Relaxed structures: amorphous In77Sn23 oxide

A learned potential made each cell by melting and quenching, and DFT then relaxed it at 0 K.

A cell of the glass, with its volume free (In30O63Sn9), relaxed in r2SCAN+rVV10:
102
Lattice="11.0299 0 0 0 11.0299 0 0 0 11.0299" pbc="T T T"
In 4.653 5.323 0.126
O 6.374 0.409 0.451
O 5.208 7.294 0.553
O 10.786 7.994 0.564
O 8.855 3.942 0.678
O 3.802 9.751 0.724
O 10.191 1.356 1.043
O 6.086 4.048 1.002
Sn 10.715 3.367 1.182
O 0.582 5.217 1.152
O 1.695 2.875 1.306
O 2.307 7.345 1.331
O 1.333 10.807 1.59
O 4.461 1.831 1.718
O 8.111 6.685 1.73
In 5.243 10.713 2.117
O 3.953 5.143 2.198
In 7.946 4.731 2.397
In 9.73 7.882 2.391
O 9.034 9.94 2.397
In 2.267 9.105 2.549
In 2.56 1.563 2.647
Sn 10.589 0.108 2.686
In 5.147 7.124 2.708
In 2.032 5.809 2.785
O 6.124 8.929 2.888
In 5.186 3.536 2.981
O 10.029 3.642 3.083
O 7.195 2.973 3.323
O 3.427 10.741 3.38
O 0.376 9.292 3.542
O 6.249 5.617 3.634
O 0.086 6.604 3.571
O 0.832 1.293 3.737
O 3.297 7.57 3.695
O 6.176 0.413 3.919
In 7.681 9.956 4.039
O 3.829 2.543 4.318
O 9.332 0.825 4.403
O 1.718 4.497 4.417
O 8.834 8.022 4.417
Sn 10.77 4.888 4.637
Sn 8.614 2.708 4.696
O 8.666 4.839 4.746
In 4.445 0.467 5.078
In 7.487 6.572 5.126
In 10.837 8.218 5.341
In 0.361 1.113 5.721
O 10.517 3.138 5.735
In 3.647 7.819 5.708
In 3.289 3.811 5.919
O 5.706 7.427 5.961
O 10.709 6.185 6.231
O 4.29 9.764 6.176
O 7.643 9.864 6.152
O 10.67 10.19 6.282
O 7.774 1.971 6.407
O 3.346 5.779 6.44
O 1.716 8.103 6.542
O 2.044 0.402 6.709
O 4.48 1.698 6.818
O 5.537 4.079 6.901
In 8.882 0.166 7.072
O 7.759 6.632 7.208
In 5.987 9.268 7.188
Sn 6.237 2.346 7.65
O 2.085 3.168 7.605
In 5.725 5.994 7.674
O 10.486 1.456 7.776
In 1.196 9.69 7.788
In 11.008 3.512 7.894
Sn 9.62 6.384 7.955
In 2.23 6.5 8.041
O 10.274 8.277 8.036
O 9.168 4.395 8.081
Sn 3.074 1.263 8.205
O 6.308 0.328 8.253
O 4.219 7.3 8.333
O 0.484 5.773 8.944
O 3.238 10.333 8.918
O 8.893 10.904 9.201
O 6.14 8.854 9.26
O 4.146 2.514 9.547
O 7.06 2.671 9.451
O 1.99 8.015 9.647
O 6.285 5.579 9.717
O 0.367 10.228 9.687
O 1.767 1.361 9.782
In 10.524 1.116 9.92
In 8.131 4.442 9.885
O 8.918 6.557 9.873
Sn 7.09 10.513 9.937
In 4.124 8.494 10.039
In 9.833 8.841 9.97
O 11.007 3.211 10.09
O 2.812 5.297 10.19
In 2.202 3.319 10.349
In 2.137 10.557 10.755
Sn 1.096 6.647 10.885
In 7.222 7.269 10.909
In 5.642 2.272 11.015
O 8.084 9.138 11.026

A cell of the glass, with its volume free (In30O63Sn9), relaxed in r2SCAN+rVV10:
102
Lattice="11.0701 0 0 0 11.0701 0 0 0 11.0701" pbc="T T T"
O 3.227 5.104 0.039
Sn 10.801 8.685 0.004
O 10.571 10.601 0.175
O 8.498 4.432 0.31
O 7.481 1.418 0.606
In 0.932 1.03 0.741
O 5.722 4.05 0.674
In 2.185 6.753 0.676
O 1.474 3.08 0.81
O 10.085 1.997 0.914
O 9.652 7.246 0.946
In 5.48 8.155 0.901
In 10.502 4.109 0.954
O 3.793 1.219 1.097
In 3.637 3.353 1.15
O 1.32 8.574 1.194
O 7.199 8.606 2.007
O 4.584 9.452 2.234
In 8.535 1.631 2.382
O 4.937 6.573 2.358
O 1.443 0.204 2.573
O 9.762 9.634 2.612
In 6.171 4.859 2.651
Sn 8.837 7.68 2.744
O 2.226 6.301 2.752
In 3.553 0.039 2.867
O 10.328 4.327 2.971
O 4.424 3.548 3.072
In 0.762 9.177 3.071
O 7.93 5.884 3.201
O 7.371 3.056 3.559
O 7.56 0.148 3.698
O 10.657 7.415 3.716
In 6.232 9.485 3.657
Sn 3.685 7.16 3.898
O 9.843 1.286 3.991
In 0.653 5.613 3.959
O 2.616 8.991 4.192
In 0.792 1.416 4.325
O 5.068 0.092 4.395
O 1.425 3.598 4.424
In 8.87 4.318 4.492
Sn 9.291 10.358 4.454
O 2.864 1.328 4.622
O 8.247 8.5 4.611
Sn 3.432 3.427 4.815
O 5.263 8.032 4.835
O 0.22 10.191 4.913
In 6.516 1.61 4.959
O 4.06 5.469 5.096
O 1.92 6.811 5.548
O 10.486 5.416 5.672
O 4.969 2.67 5.906
O 7.636 5.263 5.977
In 8.924 6.942 6.023
In 1.243 8.729 6.016
In 3.77 0.086 6.133
O 0.534 1.538 6.421
O 9.497 3.209 6.372
O 8.771 10.61 6.355
In 0.506 3.759 6.728
O 2.703 3.784 6.709
In 5.737 8.118 6.829
O 7.214 1.711 6.93
Sn 3.076 5.856 6.913
O 5.439 10.177 6.906
O 10.547 8.047 7.006
In 9.37 1.351 7.18
O 2.17 10.092 7.337
O 7.644 7.901 7.439
O 3.791 7.707 7.526
In 8.087 4.126 7.689
O 3.405 1.225 7.904
In 4.582 3.095 7.974
In 9.132 9.362 8.014
O 1.426 5.421 8.1
Sn 1.311 0.839 8.176
O 4.357 5.16 8.246
In 6.415 0.205 8.306
O 10.48 0.119 8.531
O 9.297 5.557 8.636
O 0.673 2.73 8.716
In 11.023 6.712 8.661
O 6.559 4.325 9.106
O 8.596 2.417 9.168
In 3.111 8.927 9.156
O 7.942 10.46 9.33
O 5.721 1.78 9.475
O 9.58 8.076 9.617
O 1.205 8.142 9.656
O 4.677 10.224 9.698
O 3.507 2.9 9.929
In 1.743 4.087 9.861
O 1.979 0.287 10.068
In 5.034 5.628 10.146
Sn 3.936 0.93 10.16
In 9.158 0.75 10.358
In 8.458 6.337 10.421
Sn 7.15 3.075 10.576
O 6.53 6.96 10.603
O 3.86 7.621 10.683
O 0.465 5.569 10.817

A cell of the glass, with its volume free (In30O63Sn9), relaxed in r2SCAN+rVV10:
102
Lattice="11.0884 0 0 0 11.0884 0 0 0 11.0884" pbc="T T T"
O 6.484 6.541 0.04
In 11.072 7.858 0.034
O 9.045 1.714 0.097
In 10.924 2.616 0.105
O 9.001 7.413 0.068
O 1.561 9.342 0.326
O 0.841 0.739 0.478
Sn 5.556 3.104 0.699
O 3.516 7.675 0.924
O 1.048 6.301 0.959
Sn 2.682 1.649 1.081
O 7.154 9.421 1.228
In 4.714 6.024 1.379
Sn 7.615 7.476 1.599
O 6.401 1.64 1.798
In 10.625 5.165 1.781
In 4.722 9.417 1.833
In 11.054 10.415 1.788
In 8.398 2.016 2.018
O 3.587 0.165 2.112
O 4.045 2.876 2.06
O 6.17 4.524 2.094
O 8.554 5.688 2.118
O 10.157 3.161 2.205
O 10.987 8.404 2.26
O 1.572 2.717 2.392
O 9.332 0.271 2.66
In 1.846 7.326 2.689
O 5.805 7.394 2.668
O 3.458 5.85 3.097
In 7.819 10.15 3.299
O 8.339 8.17 3.375
O 0.932 0.054 3.511
In 4.892 1.41 3.483
O 3.533 8.547 3.544
O 5.779 10.471 3.458
In 2.804 3.945 3.626
Sn 7.468 4.864 3.634
O 0.261 5.936 3.589
In 0.194 1.992 3.766
O 7.942 2.946 3.966
In 10.152 7.731 4.216
Sn 4.734 7.013 4.517
In 2.241 9.925 4.511
O 4.297 3.078 4.689
O 1.029 8.2 4.735
O 1.258 3.427 4.953
O 6.201 5.58 4.985
O 8.961 5.616 4.971
O 3.693 0.217 5.283
O 9.999 1.491 5.325
In 11.076 4.975 5.409
O 7.868 10.663 5.405
O 6.091 1.418 5.474
In 5.673 10.407 5.612
Sn 8.036 1.833 5.721
O 3.371 6.293 5.734
O 5.668 8.314 5.773
O 9.736 8.367 6.238
In 5.141 3.089 6.526
O 2.159 9.636 6.625
In 7.887 5.45 6.752
O 7.235 3.432 6.88
O 10.243 3.784 6.865
O 0.599 6.214 7.033
In 0.58 8.375 7.026
In 8.859 10.009 7.163
Sn 3.089 0.158 7.285
In 10.812 1.666 7.26
O 8.583 1.106 7.561
In 2.709 5.99 7.593
O 1.74 1.619 7.725
O 4.978 10.202 7.671
In 5.765 8.251 7.908
O 10.796 10.578 7.915
O 4.363 1.654 7.976
O 4.204 4.36 7.973
O 6.532 6.335 8.034
O 9.091 5.687 8.496
Sn 10.805 4.672 8.603
O 7.607 9.111 8.576
O 1.675 4.66 8.825
O 4 7.269 8.904
O 10.364 2.662 9.108
In 2.932 2.943 9.063
O 1.163 8.118 9.176
O 2.783 10.571 9.254
In 8.167 2.165 9.351
In 5.348 5.429 9.407
In 5.025 0.203 9.592
In 0.699 10.566 9.769
O 6.995 0.538 9.925
O 6.941 3.756 10.195
Sn 3.038 8.596 10.226
In 8.264 5.564 10.403
In 8.036 9.915 10.478
O 4.292 1.825 10.708
O 4.796 9.552 10.733
O 1.871 2.915 10.808
O 10.196 4.703 10.753
O 10.073 9.878 10.859
O 4.359 4.587 10.975

A cell of the glass, with its volume free (In30O63Sn9), relaxed in r2SCAN+rVV10:
102
Lattice="10.9366 0 0 0 10.9366 0 0 0 10.9366" pbc="T T T"
O 5.023 8.518 0.094
In 1.379 0.082 0.154
O 6.099 3.17 0.167
O 10.644 7.41 0.206
In 6.699 9.903 0.243
O 7.147 5.622 0.288
O 8.636 1.97 0.495
In 3.876 4.29 0.767
In 0.161 3.732 0.912
O 1.887 9.172 0.916
O 2.492 6.213 0.96
In 8.977 6.406 1.1
In 3.524 7.997 1.327
O 2.246 0.91 1.843
In 10.934 8.816 1.771
In 4.334 0.889 1.909
O 2.074 3.744 1.892
O 6.759 0.091 2.041
In 6.625 4.199 2
Sn 8.625 1.242 2.306
O 4.751 2.858 2.349
O 4.991 5.49 2.303
O 10.716 5.418 2.356
O 10.093 10.76 2.422
O 9.155 7.987 2.517
O 10.331 2.539 2.622
O 8.062 5.518 2.971
In 1.761 5.627 3.011
O 7.697 2.792 3.146
O 4.355 10.096 3.136
O 2.971 7.539 3.241
In 1.378 2.168 3.32
O 6.411 8.296 3.307
O 0.779 9.236 3.796
In 9.671 4.316 3.913
In 4.78 6.656 4.021
Sn 6.263 10.219 3.979
Sn 8.044 7.298 4.052
O 8.202 0.286 4.181
In 4.382 3.44 4.334
In 2.769 9.373 4.319
Sn 10.089 10.288 4.402
O 3.023 1.799 4.492
O 0.781 3.885 4.478
O 3.231 5.173 4.52
O 5.47 1.024 4.927
In 7.249 2.126 5.206
O 6.189 3.929 5.202
O 9.199 8.692 5.153
O 6.496 6.612 5.288
O 0.063 0.691 5.546
O 9.064 6.14 5.487
O 8.867 3.481 5.675
O 0.894 6.52 5.743
O 3.911 7.896 5.659
O 6.494 9.554 5.865
In 1.84 4.495 6.133
O 2.876 10.371 6.171
Sn 3.837 1.257 6.326
O 3.832 3.33 6.562
In 7.39 5.014 6.562
Sn 10.169 7.493 6.563
O 8.031 1.112 6.83
In 5.661 7.894 6.784
In 9.878 2.132 6.896
In 2.308 7.507 6.946
O 0.685 8.933 6.888
O 1.997 1.683 7.241
Sn 1.173 10.795 7.317
O 0.368 3.702 7.508
In 7.422 10.279 7.627
O 2.706 5.549 7.769
O 8.859 8.616 7.781
O 5.924 6.158 7.911
O 4.855 0.579 7.958
O 10.422 0.508 8.184
In 4.529 4.533 8.249
O 6.304 3.378 8.315
O 8.465 5.364 8.327
O 10.89 6.766 8.425
O 5.904 8.945 8.58
O 2.938 8.085 8.848
O 9.235 2.839 8.908
Sn 10.313 4.849 8.874
In 1.763 2.683 9.031
In 4.064 9.837 9.24
O 2.177 10.804 9.169
O 7.583 0.202 9.607
In 5.498 1.824 9.561
In 9.699 8.439 9.641
O 3.645 3.021 9.802
In 2.225 6.369 9.822
Sn 9.491 1.058 9.905
In 7.645 3.977 9.892
O 1.123 4.549 9.974
In 6.112 6.986 9.954
O 4.353 5.663 10.103
O 0.455 1.937 10.544
O 7.825 8.204 10.675
O 10.296 10.243 10.668
O 4.847 0.24 10.846
O 9.554 4.694 10.797
